Relaxed structures: amorphous Si72Mg28 oxynitride with 40% N

A learned potential made each cell by melting and quenching, and DFT then relaxed it at 0 K.

A cell of the glass, with its volume free (Mg12N24O36Si30), relaxed in r2SCAN+rVV10:
102
Lattice="10.6603 0 0 0 10.6603 0 0 0 10.6603" pbc="T T T"
O 2.455 1.523 0.225
O 1.365 6.334 0.313
Mg 7.601 8.323 0.301
Si 4.652 9.001 0.475
Mg 7.059 4.799 0.662
Mg 1.307 4.389 1.095
N 9.783 4.38 1.135
N 3.689 7.534 1.072
O 4.182 10.432 1.092
Si 6.533 1.807 1.21
Si 3.653 1.307 1.269
N 4.958 2.436 1.26
Si 2.057 7.168 1.522
N 5.936 8.339 1.596
O 7.478 3.079 1.664
Mg 9.821 0.079 1.849
N 5.427 5.247 1.809
O 1.263 8.546 1.837
O 2.928 3.929 1.958
O 8.285 9.467 1.97
Si 5.079 6.883 2.102
O 6.484 0.563 2.274
Si 9.052 3.378 2.267
Si 4.491 3.879 2.253
O 9.646 1.896 2.596
Si 6.793 9.549 2.573
O 3.14 1.307 2.831
O 1.76 6.156 2.77
Si 0.848 8.9 3.38
N 0.776 10.568 3.469
O 10.083 8.134 3.639
O 8.662 4.018 3.69
O 5.051 7.013 3.751
O 4.692 3.288 3.875
Si 2.262 0.576 3.979
Mg 5.198 0.611 4.006
N 6.128 9.486 4.089
Mg 10.552 1.655 4.394
Si 1.826 6.372 4.393
O 0.577 3.503 4.485
N 1.908 8.093 4.483
O 3.444 10.159 4.457
Si 5.557 8.13 4.833
N 8.323 6.357 4.912
Si 9.794 7.183 4.906
Si 8.129 4.67 5.035
O 2.935 5.452 5.03
N 0.363 6.05 5.243
Mg 2.61 3.463 5.337
O 6.608 4.34 5.336
N 1.971 1.481 5.375
Si 5.453 3.195 5.376
Si 2.93 8.977 5.497
N 5.991 1.6 5.574
Si 0.098 4.386 5.728
O 4.208 8.067 5.866
O 7.993 10.317 6.023
O 6.548 7.821 6.071
N 9.167 4.154 6.326
O 10.496 0.244 6.357
Si 7.921 7.122 6.397
N 9.451 8.105 6.385
N 4.346 3.776 6.544
Si 1.471 0.574 6.704
Si 6.777 0.582 6.652
Mg 3.737 5.864 6.75
N 2.225 9.659 6.843
Si 9.309 9.821 6.823
O 1.146 3.928 6.92
O 5.742 10.172 7.448
N 7.663 6.042 7.679
Mg 0.484 7.266 7.694
O 7.747 1.277 7.793
Si 8.831 4.763 7.961
N 2.237 6.045 8.107
Si 4.693 3.586 8.169
O 5.476 7.518 8.335
N 1.837 0.891 8.377
Si 1.153 4.766 8.409
O 9.233 9.735 8.427
O 5.743 2.462 8.592
N 10.242 5.531 8.559
Si 5.263 9.139 8.587
Si 2.244 9.814 8.599
O 5.294 5.026 8.763
Si 6.391 6.243 8.797
Si 7.276 2.239 8.985
O 3.432 3.117 9.011
N 8.199 3.642 9.121
N 1.029 8.772 9.157
N 3.7 9.2 9.305
Si 2.153 2.232 9.434
N 1.06 3.508 9.638
Mg 2.615 7.274 9.602
Si 10.2 9.375 9.753
O 6.023 9.325 10.039
Mg 9.849 3.111 10.177
O 7.07 6.431 10.259
O 7.208 1.424 10.433
O 9.439 8.072 10.419
Mg 10.038 6.209 10.554
O 10.222 0.044 10.658

A cell of the glass, with its volume free (Mg12N24O36Si30), relaxed in r2SCAN+rVV10:
102
Lattice="10.6182 0 0 0 10.6182 0 0 0 10.6182" pbc="T T T"
O 3.31 4.419 0.271
Si 6.228 5.021 0.428
N 7.888 5.326 0.481
O 8.307 9.122 0.458
O 2.768 6.912 1.02
N 6.412 1.04 1.231
O 10.212 3.63 1.155
O 5.285 6.197 1.186
O 5.659 3.792 1.332
Mg 6.195 9.458 1.306
Si 3.698 5.634 1.354
N 1.277 9.256 1.367
N 3.326 0.442 1.456
O 0.735 1.442 1.632
Si 8.738 4.368 1.582
Mg 4.612 1.991 1.773
O 0.427 6.727 2.011
Si 1.742 7.739 1.978
Si 1.828 0.166 2.176
O 7.971 3.061 2.217
Si 0.449 2.867 2.406
Mg 8.82 9.218 2.436
Si 7.485 1.509 2.458
O 1.907 3.539 2.493
O 8.746 0.522 2.736
Mg 5.84 5.078 3.018
N 3.751 5.253 3.048
N 9.029 5.314 2.991
O 6.936 8.62 2.989
Si 10.125 6.601 3.335
O 2.312 7.891 3.475
Si 3.071 3.797 3.598
N 1.482 0.221 3.808
N 4.056 2.424 3.788
O 6.606 1.429 3.876
N 10.258 2.875 3.89
N 9.832 8.12 3.951
Mg 10.122 0.848 4.18
Si 9.494 4.287 4.293
Mg 3.802 6.963 4.296
O 6.191 3.856 4.537
O 0.211 5.498 4.548
Si 6.67 7.981 4.477
N 6.417 6.317 4.578
Si 5.527 2.365 4.662
Mg 1.304 9.088 4.797
O 5.134 8.555 4.938
Mg 2.728 1.157 4.989
O 2.28 3.855 5.065
O 8.488 4.528 5.52
Si 6.881 4.988 5.553
O 7.734 8.487 5.62
Si 9.4 8.603 5.59
Si 1.36 5.043 5.654
N 9.866 10.242 5.746
O 2.439 6.238 5.808
N 2.802 8.912 6.2
N 5.33 1.95 6.284
Si 4.483 8.855 6.456
N 10.395 7.735 6.632
O 0.49 4.534 6.89
Si 2.673 7.425 6.957
N 2.733 1.285 7.067
N 6.36 4.86 7.125
Si 9.601 0.342 7.241
Mg 6.68 0.586 7.152
N 8.447 1.587 7.213
O 4.316 7.255 7.209
Si 4.044 2.212 7.268
N 5.435 9.669 7.494
O 0.304 0.99 8.026
Mg 5.921 6.584 8.054
O 1.791 7.032 8.22
Si 0.185 7.448 8.185
N 4.013 3.536 8.331
Si 1.858 0.946 8.45
Si 5.738 3.987 8.398
Si 10.606 4.681 8.435
O 9.1 9.825 8.352
Si 8.33 2.421 8.647
O 9.905 6.124 8.749
O 9.55 3.543 8.856
N 6.681 2.746 9.137
O 6.848 7.861 9.093
Si 5.92 9.249 9.085
O 1.381 4.619 9.249
N 6.955 10.607 9.384
Si 2.722 3.74 9.528
O 5.64 5.207 9.525
N 2.227 10.265 9.523
O 1.939 2.26 9.572
O 0.149 8.226 9.643
O 4.57 1.24 9.888
Si 8.648 10.35 9.884
O 8.728 1.524 10.007
Mg 8.408 7.209 10.144
Si 6.226 1.325 10.158
Si 0.89 9.513 10.342
Mg 10.604 1.957 10.447
N 4.826 9.209 10.395
O 10.285 10.565 10.433
Si 3.716 10.477 10.525

A cell of the glass, with its volume free (Mg12N24O36Si30), relaxed in r2SCAN+rVV10:
102
Lattice="10.6262 0 0 0 10.6262 0 0 0 10.6262" pbc="T T T"
Si 5.137 0.835 0.173
O 2.446 8.269 0.206
N 6.65 1.363 0.528
Si 9.149 9.027 0.571
O 6.261 4.314 0.723
Si 10.536 0.853 0.762
N 8.823 3.367 0.789
O 8.235 5.96 0.755
N 9.047 0.08 1.04
N 3.047 5.92 1.204
O 1.127 10.379 1.156
N 0.546 4.753 1.264
Mg 5.033 5.839 1.336
Si 7.7 4.5 1.411
Si 5.082 9.388 1.401
O 4.34 0.315 1.538
Mg 10.333 6.626 1.603
Si 2.78 7.516 1.639
Si 7.55 0.6 1.741
O 0.447 2.031 1.722
Si 10.26 3.454 1.762
Si 2.063 4.838 2.007
N 6.716 9.642 1.992
N 4.28 8.154 2.143
N 9.193 8.245 2.082
O 2.978 3.481 2.409
Mg 3.341 1.469 2.678
O 6.868 7.011 2.747
N 1.449 7.691 2.774
Si 7.676 8.44 2.76
Mg 0.863 9.665 3.07
N 7.566 4.461 3.19
N 7.953 1.307 3.348
O 9.88 3.436 3.326
O 4.96 2.381 3.386
Si 4.245 3.766 3.549
N 4.901 5.314 3.457
O 1.732 5.199 3.611
Si 6.498 5.718 3.743
O 2.586 10.594 3.656
Si 8.393 3 3.793
Mg 4.479 7.636 4.091
Si 1.573 6.698 4.172
O 7.763 9.084 4.402
N 10.278 10.603 4.48
Si 8.603 0.193 4.578
O 6.227 6.796 5.032
O 3.548 3.78 5.134
O 2.873 7.023 5.129
Si 3.298 10.35 5.097
O 0.389 6.762 5.283
N 4.478 9.218 5.308
O 8.665 2.979 5.373
O 1.523 2.021 5.477
O 3.915 1.157 5.629
Si 0.691 0.571 5.654
Si 7.251 7.931 5.736
O 8.553 7.019 5.764
Si 3.033 2.442 5.947
O 1.89 10.068 6.03
O 8.153 0.575 6.076
Mg 3.709 5.547 6.081
Si 9.923 6.591 6.505
O 7.147 4.481 6.593
Si 8.618 3.744 6.781
O 9.703 4.988 6.895
Si 4.938 9.023 6.905
Mg 1.875 7.836 7.038
O 10.614 0.939 7.099
N 6.537 8.502 7.086
Si 8.961 0.919 7.502
O 2.238 5.687 7.459
O 5.001 5.707 7.543
N 3.134 2.909 7.601
N 10.386 7.707 7.67
O 4.871 10.455 7.845
Si 6.343 4.948 7.886
N 3.747 8.258 8.007
N 8.622 2.574 8.056
Si 2.205 4.322 8.278
N 8.741 10.198 8.435
Mg 1.383 1.454 8.552
O 5.826 3.515 8.645
O 0.912 3.573 8.733
Si 9.532 8.718 8.735
Si 4.258 3.122 8.9
O 7.45 5.62 8.881
Mg 6.851 9.554 8.855
Si 3.836 9.703 8.956
Mg 4.124 6.588 9.145
N 2.319 10.389 9.254
O 3.436 4.455 9.452
Mg 9.921 3.209 9.584
O 0.023 1.404 9.903
N 8.165 8.182 9.915
O 4.252 1.912 9.955
Mg 7.208 2.875 10.023
Si 7.355 6.691 10.153
N 10.536 8.861 10.167
N 5.097 9.767 10.24
O 5.747 6.835 10.378
Si 1.474 9.492 10.391

A cell of the glass, with its volume free (Mg12N24O36Si30), relaxed in r2SCAN+rVV10:
102
Lattice="10.698 0 0 0 10.698 0 0 0 10.698" pbc="T T T"
Si 8.557 0.354 0.067
Si 6.323 9.405 0.209
N 7.684 1.854 0.36
Si 8.572 3.461 0.382
N 2.596 3.659 0.432
Mg 6.052 6.217 0.553
N 7.409 4.571 0.78
Si 6.087 1.585 0.946
O 6.351 8.065 1.038
Mg 3.687 10.273 1.031
Mg 1.604 1.663 1.21
O 5.873 10.671 1.281
O 9.165 10.386 1.441
O 9.818 3.496 1.483
Si 1.93 7.465 1.503
O 2.026 5.833 1.834
Si 2.434 4.257 2.009
O 0.416 7.905 1.971
O 3.387 1.301 2.089
N 3.029 8.551 2.145
N 5.756 2.642 2.236
Si 6.734 4.192 2.282
N 5.845 5.623 2.582
O 1.42 3.115 2.66
O 8.552 7.524 2.742
Si 9.638 0.178 2.891
N 0.578 0.669 2.905
Si 4.234 2.398 2.957
Si 10.035 7.171 2.965
Si 9.54 4.015 3.052
N 3.63 4.017 3.16
O 8.544 1.24 3.351
N 7.908 3.747 3.449
N 10.295 5.498 3.407
Mg 6.784 7.436 3.396
Si 3.909 8.271 3.597
Si 4.668 5.282 3.7
O 5.396 8.922 3.688
Mg 1.295 9.405 3.739
Si 0.829 2.083 3.823
O 9.647 9.676 4.031
O 3.897 6.679 4.066
O 10.236 2.998 4.156
O 4.227 1.613 4.442
Si 7.964 2.308 4.447
O 0.199 7.579 4.414
Mg 5.54 10.633 4.64
O 3.035 9.106 4.676
O 5.398 4.475 4.925
Si 0.048 6.024 4.988
N 6.815 1.29 5.276
N 1.596 1.716 5.333
N 6.959 7.082 5.523
Si 9.823 9.695 5.668
Si 3.265 1.795 5.768
O 8.473 2.961 5.928
O 1.336 5.593 5.898
O 0.873 9.799 5.884
O 9.788 0.63 6.055
N 9.653 5.908 6.327
Si 0.697 0.71 6.427
N 3.493 3.35 6.487
Si 5.045 4.183 6.45
Si 8.398 7.134 6.456
Mg 2.835 9.24 6.533
O 3.57 0.495 6.719
Si 7.289 2.085 6.677
N 9.072 8.669 6.656
Si 6.099 7.047 6.98
O 6.122 3.182 7.183
Si 0.369 5.553 7.309
N 5.131 5.65 7.295
O 5.14 8.327 7.507
Si 2.46 3.638 7.818
O 0.81 3.903 7.75
N 0.923 0.943 8.05
O 7.529 7.049 7.962
O 7.845 1.667 8.115
Mg 9.766 2.279 8.358
N 2.699 8.781 8.486
O 2.928 5.024 8.559
N 0.66 6.498 8.613
Mg 3.004 0.499 8.674
Mg 8.768 8.734 8.712
O 3.015 2.497 8.898
Si 4.537 5.477 8.892
Si 4.276 8.291 8.977
Mg 6.921 3.231 9.116
Si 1.242 8.015 9.12
N 0.026 9.15 9.332
Si 0.535 0.024 9.469
O 9.019 3.639 9.54
N 5.145 4.148 9.711
N 4.611 6.859 9.78
O 9.947 0.945 10.029
O 4.818 9.518 10.013
N 7.642 9.882 9.988
Mg 1.699 5.433 10.093
Si 3.934 3.107 10.2
O 1.89 0.305 10.458
O 4.805 1.721 10.542
O 1.861 7.398 10.593

A cell of the glass, with its volume free (Mg11N24O37Si31), relaxed in r2SCAN+rVV10:
103
Lattice="10.5978 0 0 0 10.5978 0 0 0 10.5978" pbc="T T T"
O 7.371 5.995 0.288
O 0.345 7.251 0.308
O 6.668 3.599 0.636
Si 5.715 2.224 0.887
Si 2.772 3.018 0.941
Mg 1.672 5.93 0.851
N 1.766 1.634 0.981
O 3.78 5.838 0.964
Si 0.642 8.621 1.083
O 4.291 3.015 1.53
N 9.868 2.74 1.577
O 2.172 8.206 1.679
O 1.936 4.16 1.811
Si 7.489 6.098 1.904
O 7.713 7.729 1.907
O 8.886 5.346 2.136
N 6.277 1.303 2.209
Si 0.616 1.823 2.247
N 10.22 8.835 2.45
Mg 4.413 4.89 2.596
Si 9.349 3.93 2.727
N 4.692 9.416 2.68
O 6.306 5.467 2.767
Si 2.997 9.055 2.839
O 10.237 0.793 3.074
Mg 8.145 1.243 3.127
Si 8.591 8.56 3.055
Si 5.399 0.278 3.236
O 7.87 9.934 3.336
O 1.581 2.427 3.441
N 1.965 10.258 3.372
Si 0.347 9.953 3.55
O 10.593 4.467 3.644
O 8.243 3.25 3.658
Si 1.57 4.084 3.665
O 2.586 5.444 3.663
O 4.207 1.335 3.805
N 3.386 7.979 4.159
Si 4.989 8.605 4.23
Mg 6.745 4.305 4.336
O 4.718 3.866 4.429
N 8.719 7.479 4.446
O 5.974 7.378 4.636
Si 2.44 6.736 4.721
O 0.857 7.08 4.71
Mg 2.425 0.998 4.89
Si 4.81 2.311 4.97
N 5.557 10.016 5.018
N 10.444 9.596 5.138
O 6.417 2.105 5.202
O 1.77 3.854 5.337
Si 10.18 7.897 5.345
Si 7.34 7.229 5.542
O 8.745 1.136 5.767
N 7.325 5.529 6.041
O 3.002 6.252 6.136
N 0.839 1.381 6.235
O 3.807 1.942 6.172
Mg 3.564 4.396 6.154
Si 10.121 0.304 6.251
Mg 9.402 5.337 6.31
Si 7.404 1.702 6.493
Si 1.035 3.011 6.599
N 7.364 8.523 6.718
Si 6.03 9.723 6.706
N 9.872 7.332 6.916
O 5.141 3.924 7.146
O 7.621 3.146 7.197
Si 6.644 4.479 7.248
N 10.333 3.853 7.261
N 6.634 0.606 7.54
Mg 3.387 7.492 7.545
O 2.365 3.517 7.642
Si 8.837 8.559 7.638
N 4.743 9.063 7.62
O 9.61 10.04 7.565
Mg 4.25 2.217 8.201
O 1.802 8.366 8.392
O 6.733 5.041 8.76
N 3.47 5.838 8.849
O 2.15 0.637 8.893
Si 10.325 3.949 8.928
Mg 0.167 7.198 8.944
Si 2.395 4.561 8.952
O 8.847 8.073 9.177
Si 5.022 8.978 9.296
Si 2.175 9.597 9.345
Si 6.757 0.76 9.376
N 0.879 5.039 9.498
O 0.04 2.157 9.627
N 8.909 3.89 9.846
O 6.414 9.763 9.759
N 5.406 1.685 9.883
O 2.979 3.396 9.978
N 5.429 7.507 9.988
O 3.627 9.453 10.042
Si 1.135 0.973 10.142
Si 7.397 4.551 10.132
N 8.167 1.123 10.207
Si 4.329 6.352 10.154
Mg 7.359 8.037 10.407
N 0.875 9.899 10.513
Si 9.153 2.342 10.583
